Relaxed crystal structures

PbFe4As10O22 (P-1), relaxed in r2SCAN+U+rVV10:
{"group": "P-1", "cell": {"a": 9.807, "b": 10.39, "c": 11.892, "alpha": 82.3, "beta": 66.5, "gamma": 79.77}, "sites": [["Pb", "2i", 0.0115, 0.2563, 0.4823], ["Fe", "2i", 0.2118, 0.9846, 0.262], ["Fe", "2i", 0.2429, 0.5188, 0.2745], ["Fe", "2i", 0.3306, 0.249, 0.1645], ["Fe", "2i", 0.3979, 0.7526, 0.0934], ["As", "2i", 0.0031, 0.4475, 0.173], ["As", "2i", 0.0253, 0.7711, 0.2096], ["As", "2i", 0.0701, 0.1682, 0.068], ["As", "2i", 0.1409, 0.9536, 0.6768], ["As", "2i", 0.2902, 0.4636, 0.5294], ["As", "2i", 0.3195, 0.5044, 0.9608], ["As", "2i", 0.379, 0.7364, 0.3784], ["As", "2i", 0.3981, 0.0126, 0.8792], ["As", "2i", 0.4085, 0.0604, 0.4023], ["As", "2i", 0.4547, 0.6737, 0.6957], ["O", "2i", 0.0097, 0.0646, 0.3592], ["O", "2i", 0.0507, 0.7038, 0.8337], ["O", "2i", 0.049, 0.9504, 0.845], ["O", "2i", 0.0613, 0.6481, 0.3148], ["O", "2i", 0.1064, 0.1326, 0.6624], ["O", "2i", 0.1317, 0.4667, 0.0156], ["O", "2i", 0.1431, 0.3833, 0.236], ["O", "2i", 0.1819, 0.4505, 0.4465], ["O", "2i", 0.1895, 0.8514, 0.1655], ["O", "2i", 0.2135, 0.1328, 0.1297], ["O", "2i", 0.2217, 0.8566, 0.3963], ["O", "2i", 0.2617, 0.6421, 0.5143], ["O", "2i", 0.2915, 0.1226, 0.3184], ["O", "2i", 0.3043, 0.591, 0.0858], ["O", "2i", 0.374, 0.6533, 0.257], ["O", "2i", 0.3979, 0.3433, 0.9975], ["O", "2i", 0.4132, 0.3666, 0.2321], ["O", "2i", 0.4207, 0.9818, 0.7266], ["O", "2i", 0.4384, 0.9106, 0.1597], ["O", "2i", 0.4453, 0.2122, 0.4272], ["O", "2i", 0.463, 0.8496, 0.9234], ["O", "2i", 0.4766, 0.4557, 0.4044]]}

Pb2FeWO6 (Pnma), relaxed in r2SCAN+U+rVV10:
{"group": "Pnma", "cell": {"a": 11.424, "b": 8.093, "c": 5.722}, "sites": [["Pb", "8d", 0.1438, 0.0072, 0.7851], ["Fe", "4c", 0.3788, 0.25, 0.7504], ["W", "4c", 0.1166, 0.25, 0.2498], ["O", "8d", 0.1371, 0.4844, 0.2122], ["O", "4c", 0.0034, 0.25, 0.0069], ["O", "4c", 0.0138, 0.25, 0.4888], ["O", "4c", 0.2348, 0.25, 0.9503], ["O", "4c", 0.2549, 0.25, 0.4375]]}

Pb8FeSi6O21 (C2/c), relaxed in r2SCAN+U+rVV10:
{"group": "C2/c", "cell": {"a": 17.721, "b": 10.236, "c": 14.618, "beta": 116.66}, "sites": [["Pb", "8f", 0.0787, 0.0474, 0.4306], ["Pb", "8f", 0.1176, 0.4023, 0.5888], ["Pb", "8f", 0.1313, 0.2405, 0.177], ["Pb", "8f", 0.2037, 0.4558, 0.8645], ["Fe", "4e", 0, 0.7357, 0.25], ["Si", "8f", 0.0212, 0.4414, 0.3564], ["Si", "8f", 0.1036, 0.0828, 0.6565], ["Si", "8f", 0.2049, 0.1425, 0.8741], ["O", "4e", 0, 0.3587, 0.25], ["O", "8f", 0.0104, 0.3555, 0.0718], ["O", "8f", 0.0138, 0.1227, 0.6525], ["O", "8f", 0.0297, 0.4219, 0.6735], ["O", "8f", 0.0884, 0.0501, 0.0848], ["O", "8f", 0.1223, 0.4514, 0.4227], ["O", "8f", 0.1386, 0.2631, 0.8419], ["O", "8f", 0.1435, 0.1869, 0.6075], ["O", "8f", 0.171, 0.041, 0.7742], ["O", "8f", 0.2014, 0.3058, 0.0969], ["O", "8f", 0.203, 0.0559, 0.9667]]}

Pb3FeAs8O24 (C2/m), relaxed in r2SCAN+U+rVV10:
{"group": "C2/m", "cell": {"a": 9.747, "b": 16.864, "c": 7.148, "beta": 132.42}, "sites": [["Pb", "2a", 0, 0, 0], ["Pb", "4e", 0.25, 0.25, 0], ["Fe", "2b", 0, 0.5, 0], ["As", "8j", 0.2545, 0.1656, 0.5104], ["As", "4h", 0, 0.4182, 0.5], ["As", "4h", 0, 0.0826, 0.5], ["O", "4i", 0.3437, 0, 0.3063], ["O", "4i", 0.8387, 0, 0.3028], ["O", "8j", 0.0968, 0.2497, 0.303], ["O", "8j", 0.0546, 0.4088, 0.2925], ["O", "8j", 0.0578, 0.0965, 0.3066], ["O", "8j", 0.3116, 0.1527, 0.3151], ["O", "8j", 0.3088, 0.346, 0.3041]]}

Pb3FeAs8O24 (C2/m), relaxed in r2SCAN+U+rVV10:
{"group": "C2/m", "cell": {"a": 10.478, "b": 16.803, "c": 4.867, "beta": 90.1}, "sites": [["Fe", "2a", 0, 0, 0], ["Pb", "2b", 0, 0.5, 0], ["Pb", "4h", 0, 0.2644, 0.5], ["As", "8j", 0.2367, 0.1656, 0.0078], ["As", "8j", 0.2279, 0.0823, 0.5068], ["O", "4i", 0.1304, 0, 0.3681], ["O", "8j", 0.1307, 0.0922, 0.8229], ["O", "4i", 0.1741, 0.5, 0.3749], ["O", "8j", 0.1678, 0.4059, 0.7986], ["O", "8j", 0.1504, 0.2528, 0.8902], ["O", "8j", 0.1389, 0.1577, 0.3185], ["O", "8j", 0.1704, 0.3498, 0.3002]]}

Pb3FeAs8O24 (P2/m), relaxed in r2SCAN+U+rVV10:
{"group": "P2/m", "cell": {"a": 4.867, "b": 8.435, "c": 10.516, "beta": 90.08}, "sites": [["Fe", "1a", 0, 0, 0], ["Pb", "1e", 0.5, 0.5, 0], ["Pb", "1c", 0, 0, 0.5], ["Pb", "1h", 0.5, 0.5, 0.5], ["As", "4o", 0.0004, 0.331, 0.2416], ["As", "4o", 0.4978, 0.1641, 0.2359], ["O", "2m", 0.3599, 0, 0.1387], ["O", "4o", 0.8133, 0.1829, 0.1384], ["O", "2n", 0.8925, 0.5, 0.1435], ["O", "4o", 0.3064, 0.3068, 0.1438], ["O", "2m", 0.6148, 0, 0.3341], ["O", "4o", 0.1932, 0.191, 0.3397], ["O", "2n", 0.113, 0.5, 0.3411], ["O", "4o", 0.6895, 0.3065, 0.3345]]}

Pb3FeAs8O24 (P2/m), relaxed in r2SCAN+U:
{"group": "P2/m", "cell": {"a": 4.875, "b": 8.449, "c": 10.598, "beta": 90.07}, "sites": [["Fe", "1a", 0, 0, 0], ["Pb", "1e", 0.5, 0.5, 0], ["Pb", "1c", 0, 0, 0.5], ["Pb", "1h", 0.5, 0.5, 0.5], ["As", "4o", 0.0005, 0.3311, 0.2418], ["As", "4o", 0.498, 0.1642, 0.2361], ["O", "2m", 0.3606, 0, 0.1395], ["O", "4o", 0.8131, 0.1832, 0.1393], ["O", "2n", 0.8918, 0.5, 0.1446], ["O", "4o", 0.3067, 0.3071, 0.1447], ["O", "2m", 0.6148, 0, 0.3335], ["O", "4o", 0.193, 0.1909, 0.339], ["O", "2n", 0.1131, 0.5, 0.3406], ["O", "4o", 0.6897, 0.3063, 0.3341]]}

PbFeU6O16 (Immm), relaxed in r2SCAN+U+rVV10:
{"group": "Immm", "cell": {"a": 7.666, "b": 7.568, "c": 10.744}, "sites": [["Fe", "2a", 0, 0, 0], ["Pb", "2b", 0, 0.5, 0.5], ["U", "2c", 0.5, 0.5, 0], ["U", "2d", 0.5, 0, 0.5], ["U", "8k", 0.25, 0.25, 0.25], ["O", "8m", 0.2267, 0, 0.1404], ["O", "8m", 0.2537, 0, 0.3828], ["O", "8l", 0, 0.273, 0.1243], ["O", "8l", 0, 0.2273, 0.3677]]}

PbFeU6O16 (Imm2), relaxed in r2SCAN+U+rVV10:
{"group": "Imm2", "cell": {"a": 7.733, "b": 7.513, "c": 10.788}, "sites": [["Fe", "2a", 0, 0, 0.075], ["Pb", "2b", 0, 0.5, 0.5521], ["U", "2a", 0, 0, 0.5497], ["U", "2b", 0, 0.5, 0.0508], ["U", "8e", 0.2522, 0.2522, 0.303], ["O", "4c", 0.2412, 0, 0.1982], ["O", "4c", 0.2259, 0, 0.9147], ["O", "4c", 0.2472, 0, 0.4405], ["O", "4c", 0.2594, 0, 0.6749], ["O", "4d", 0, 0.2568, 0.1652], ["O", "4d", 0, 0.2838, 0.9172], ["O", "4d", 0, 0.2292, 0.415], ["O", "4d", 0, 0.2218, 0.6803]]}
